Relaxed surfaces of BaMg2BiSb (Pnma)

Miller indices refer to the conventional cell with roughly a = 11.4 Å, b = 4.7 Å, c = 12.2 Å. A slab's termination, or an adsorbate's site, needn't be the most stable one. Unless it was free, the lattice is the bulk crystal's, which may come from another functional.

A (001) slab (4 Ba, 4 Bi, 8 Mg and 4 Sb atoms), relaxed in r2SCAN:
20
Lattice="4.7175 0 0 0 11.3824 0 0 0 26.3902" pbc="T T F"
Bi 3.538 5.672 7.934
Ba 1.179 3.131 8.274
Mg 1.179 6.744 9.244
Mg 3.538 10.776 9.259
Sb 1.179 9.503 9.712
Sb 3.538 1.864 10.536
Mg 3.538 4.785 10.691
Mg 1.179 0.469 11.394
Bi 1.179 5.528 12.197
Ba 3.538 8.456 12.387
Ba 3.538 2.764 14.003
Bi 1.179 11.219 14.193
Mg 1.179 6.161 14.996
Mg 3.538 10.476 15.699
Sb 3.538 7.555 15.854
Sb 1.179 3.812 16.678
Mg 1.179 1.053 17.146
Mg 3.538 5.085 17.131
Ba 1.179 8.823 18.117
Bi 3.538 11.363 18.456

A (102) slab (8 Ba, 8 Bi, 16 Mg and 8 Sb atoms), relaxed in r2SCAN with the first 18 atoms held:
40
Lattice="4.7175 0 0 0 25.8107 0 0 0 27.7844" pbc="T T F"
Sb 3.538 12.566 11.809
Bi 1.179 16.569 11.927
Mg 3.538 9.702 11.975
Mg 3.538 2.919 12.594
Sb 1.179 1.36 12.718
Mg 3.538 15.139 12.921
Bi 1.179 22.467 12.965
Ba 3.538 19.308 13.226
Ba 1.179 6.474 13.264
Ba 3.538 25.069 14.52
Ba 1.179 12.235 14.558
Bi 3.538 9.076 14.819
Mg 1.179 16.404 14.863
Sb 3.538 4.372 15.067
Mg 1.179 2.814 15.19
Mg 1.179 21.841 15.809
Bi 3.538 14.974 15.858
Sb 1.179 18.978 15.975
Ba 1.179 22.34 8.386
Bi 3.538 24.898 9.35
Ba 1.179 2.109 9.415
Sb 3.538 20.137 9.484
Mg 1.179 6.255 9.693
Bi 3.538 4.642 10.126
Mg 1.179 18.762 10.17
Sb 1.179 8.817 10.68
Mg 1.179 11.614 10.699
Mg 3.538 22.468 11.236
Mg 1.179 24.79 11.22
Mg 1.179 9.076 16.549
Mg 3.538 6.753 16.565
Mg 3.538 19.929 17.086
Sb 3.538 22.726 17.104
Mg 3.538 12.781 17.614
Bi 1.179 1.09 17.658
Mg 3.538 25.288 18.091
Sb 1.179 11.406 18.301
Ba 3.538 3.623 18.37
Bi 1.179 6.645 18.435
Ba 3.538 9.203 19.398

A (201) slab (8 Ba, 8 Bi, 16 Mg and 8 Sb atoms), relaxed in r2SCAN with the first 13 atoms held:
40
Lattice="4.7175 0 0 0 26.8587 0 0 0 26.0941" pbc="T T F"
Mg 3.538 23.148 11.453
Mg 1.179 25.746 11.486
Sb 1.179 5.007 12.204
Ba 3.538 2.244 12.388
Bi 3.538 9.201 12.565
Mg 1.179 10.942 12.626
Mg 3.538 6.328 13.039
Sb 3.538 25.54 13.036
Ba 3.538 14.248 13.055
Mg 3.538 18.002 13.364
Bi 3.538 20.943 13.355
Bi 1.179 16.933 14.739
Mg 1.179 19.874 14.73
Bi 3.538 5.335 8.182
Mg 3.538 2.554 8.336
Ba 3.538 25.386 8.558
Bi 1.179 1.109 9.311
Mg 1.179 4.199 9.508
Sb 1.179 23.261 9.78
Ba 1.179 7.581 10.045
Mg 1.179 15.793 10.235
Bi 1.179 12.867 10.34
Mg 3.538 11.322 10.511
Sb 3.538 17.177 10.563
Ba 1.179 19.828 10.819
Ba 1.179 23.649 14.98
Sb 1.179 12.218 15.154
Mg 1.179 4.741 15.267
Mg 3.538 0.206 15.438
Bi 1.179 1.817 15.369
Ba 1.179 8.578 15.5
Sb 3.538 6.221 15.907
Mg 3.538 12.691 16.621
Mg 1.179 14.801 16.887
Ba 3.538 18.051 17.35
Sb 1.179 20.75 17.451
Mg 1.179 26.661 17.477
Bi 3.538 25.046 17.613
Mg 3.538 22.161 17.787
Sb 3.538 14.787 18.348

A (100) slab (4 Ba, 4 Bi, 8 Mg and 4 Sb atoms), relaxed in r2SCAN:
20
Lattice="4.7175 0 0 0 12.1638 0 0 0 27.2634" pbc="T T F"
Ba 3.538 2.055 8.542
Sb 1.179 11.848 8.65
Mg 3.538 10.818 9.929
Mg 3.538 5.737 10.052
Bi 1.179 4.093 10.454
Mg 1.179 0.984 11.187
Bi 3.538 8.256 11.26
Mg 1.179 6.749 11.955
Sb 3.538 0.322 12.505
Ba 1.179 9.947 13.612
Ba 3.538 3.865 13.651
Sb 1.179 6.404 14.759
Mg 3.538 0.667 15.309
Bi 1.179 2.174 16.003
Mg 3.538 7.065 16.077
Bi 3.538 10.175 16.81
Mg 1.179 11.819 17.212
Mg 1.179 4.737 17.335
Sb 3.538 5.766 18.613
Ba 1.179 8.137 18.721

A (101) slab (8 Ba, 8 Bi, 16 Mg and 8 Sb atoms), relaxed in r2SCAN with the first 18 atoms held:
40
Lattice="4.7175 0 0 0 16.6588 0 0 0 31.4675" pbc="T T F"
Mg 3.538 12.686 12.448
Sb 1.179 2.365 12.508
Ba 3.538 8.6 13.092
Mg 1.179 5.129 13.273
Mg 3.538 2.648 14.046
Ba 1.179 15.836 14.227
Sb 3.538 5.413 14.811
Mg 1.179 11.75 14.871
Sb 3.538 13.266 15.256
Bi 1.179 9.165 16.211
Bi 3.538 1.14 16.536
Mg 3.538 7.491 16.692
Ba 1.179 4.215 17.307
Mg 3.538 15.005 17.455
Mg 1.179 0.549 18.175
Ba 3.538 11.34 18.323
Mg 1.179 8.063 18.938
Bi 1.179 14.414 19.093
Bi 1.179 1.59 7.927
Bi 3.538 10.217 8.287
Mg 3.538 0.114 8.373
Mg 3.538 7.573 9.226
Ba 1.179 12.921 9.186
Mg 1.179 9.484 9.83
Ba 3.538 3.562 10.091
Mg 1.179 0.282 10.535
Bi 1.179 6.53 10.597
Bi 3.538 15.166 10.886
Sb 1.179 11.121 12.153
Bi 3.538 6.304 19.363
Sb 1.179 2.185 20.515
Mg 3.538 3.738 20.905
Sb 1.179 10.061 20.954
Ba 3.538 16.18 21.197
Mg 1.179 13.054 21.809
Mg 3.538 10.957 22.209
Ba 1.179 6.775 22.266
Mg 1.179 3.242 23.16
Sb 3.538 13.468 23.227
Sb 3.538 4.614 23.655

A (011) slab (12 Ba, 12 Bi, 24 Mg and 12 Sb atoms), relaxed in r2SCAN:
60
Lattice="11.3824 0 0 0 13.0466 0 0 0 29.564" pbc="T T F"
Ba 8.63 3.201 8.323
Ba 8.444 9.724 8.323
Sb 9.675 6.473 8.78
Sb 7.398 12.996 8.78
Mg 7.014 6.479 9.518
Mg 10.059 13.002 9.518
Mg 5.367 1.412 9.962
Bi 0.156 2.301 9.975
Mg 0.324 7.936 9.962
Bi 5.536 8.824 9.975
Bi 5.993 4.078 10.677
Bi 11.081 10.601 10.677
Mg 10.826 4.932 11.012
Mg 6.248 11.455 11.012
Mg 1.051 0.066 11.58
Sb 1.851 6.4 11.631
Mg 4.64 6.589 11.58
Sb 3.84 12.923 11.631
Ba 8.604 1.69 12.517
Ba 8.469 8.213 12.517
Ba 2.839 3.159 12.734
Ba 2.852 9.682 12.734
Mg 6.722 4.729 13.492
Mg 10.352 11.252 13.492
Sb 9.51 4.964 13.577
Sb 7.564 11.487 13.577
Mg 0.551 6.361 14.122
Mg 5.14 12.885 14.122
Bi 0.263 0.655 14.405
Bi 5.428 7.178 14.405
Bi 5.954 2.457 15.159
Bi 11.119 8.98 15.159
Mg 10.831 3.274 15.442
Mg 6.242 9.797 15.442
Sb 1.872 4.671 15.987
Sb 3.819 11.194 15.987
Mg 4.661 4.906 16.072
Mg 1.03 11.43 16.072
Ba 8.543 6.476 16.83
Ba 8.53 13 16.83
Ba 2.913 1.422 17.047
Ba 2.778 7.945 17.047
Sb 9.531 3.235 17.933
Sb 7.543 9.758 17.933
Mg 6.742 3.046 17.984
Mg 10.331 9.569 17.984
Mg 0.557 4.703 18.552
Mg 5.135 11.227 18.552
Bi 5.389 5.557 18.887
Bi 0.302 12.08 18.887
Bi 5.847 0.811 19.589
Mg 11.058 1.699 19.602
Bi 11.227 7.334 19.589
Mg 6.015 8.222 19.602
Mg 4.368 3.156 20.046
Mg 1.323 9.68 20.046
Sb 1.707 3.162 20.784
Sb 3.984 9.685 20.784
Ba 2.752 6.434 21.241
Ba 2.939 12.957 21.241

A (103) slab (12 Ba, 12 Bi, 24 Mg and 12 Sb atoms), relaxed in r2SCAN with the first 26 atoms held:
60
Lattice="4.7175 0 0 0 36.2489 0 0 0 29.5685" pbc="T T F"
Sb 1.179 18.283 12.55
Bi 1.179 26.024 12.723
Bi 3.538 8.32 12.872
Bi 1.179 32.011 12.877
Bi 3.538 14.306 13.026
Sb 3.538 22.048 13.199
Ba 3.538 28.925 13.602
Sb 3.538 3.704 13.813
Mg 3.538 19.24 13.786
Mg 3.538 24.757 13.918
Ba 3.538 34.815 14.03
Mg 1.179 2.181 14.166
Mg 1.179 8.546 14.599
Mg 3.538 6.258 14.969
Mg 3.538 12.623 15.403
Ba 1.179 16.238 15.539
Mg 1.179 26.296 15.651
Sb 1.179 11.1 15.755
Mg 1.179 31.813 15.782
Ba 1.179 22.128 15.966
Sb 1.179 29.005 16.37
Bi 1.179 0.498 16.542
Bi 1.179 6.484 16.696
Bi 3.538 19.042 16.692
Bi 3.538 25.029 16.846
Sb 3.538 32.77 17.018
Ba 1.179 31.145 8.347
Bi 3.538 33.698 8.969
Sb 3.538 29.119 9.853
Mg 1.179 27.892 10.632
Mg 1.179 34.14 10.579
Mg 3.538 31.765 11.15
Mg 3.538 1.766 11.744
Sb 1.179 0.456 11.852
Mg 1.179 15.651 12.032
Ba 1.179 5.676 12.205
Mg 1.179 21.037 12.201
Ba 1.179 11.59 12.47
Mg 3.538 29.97 17.323
Ba 3.538 3.294 17.515
Sb 3.538 14.393 17.613
Ba 3.538 9.181 17.699
Mg 3.538 35.595 17.782
Mg 1.179 12.856 18.103
Mg 1.179 19.308 18.396
Mg 3.538 16.989 18.724
Mg 3.538 23.143 18.911
Ba 1.179 33.324 19.544
Mg 1.179 6.484 19.698
Mg 1.179 0.855 19.811
Sb 1.179 21.867 19.786
Sb 1.179 3.647 20.252
Bi 1.179 17.187 20.6
Bi 3.538 35.667 20.666
Sb 3.538 7.51 20.789
Bi 1.179 11.701 20.814
Ba 3.538 14.288 21.036
Mg 3.538 4.747 21.184
Ba 3.538 19.854 21.182
Mg 3.538 10.189 21.317
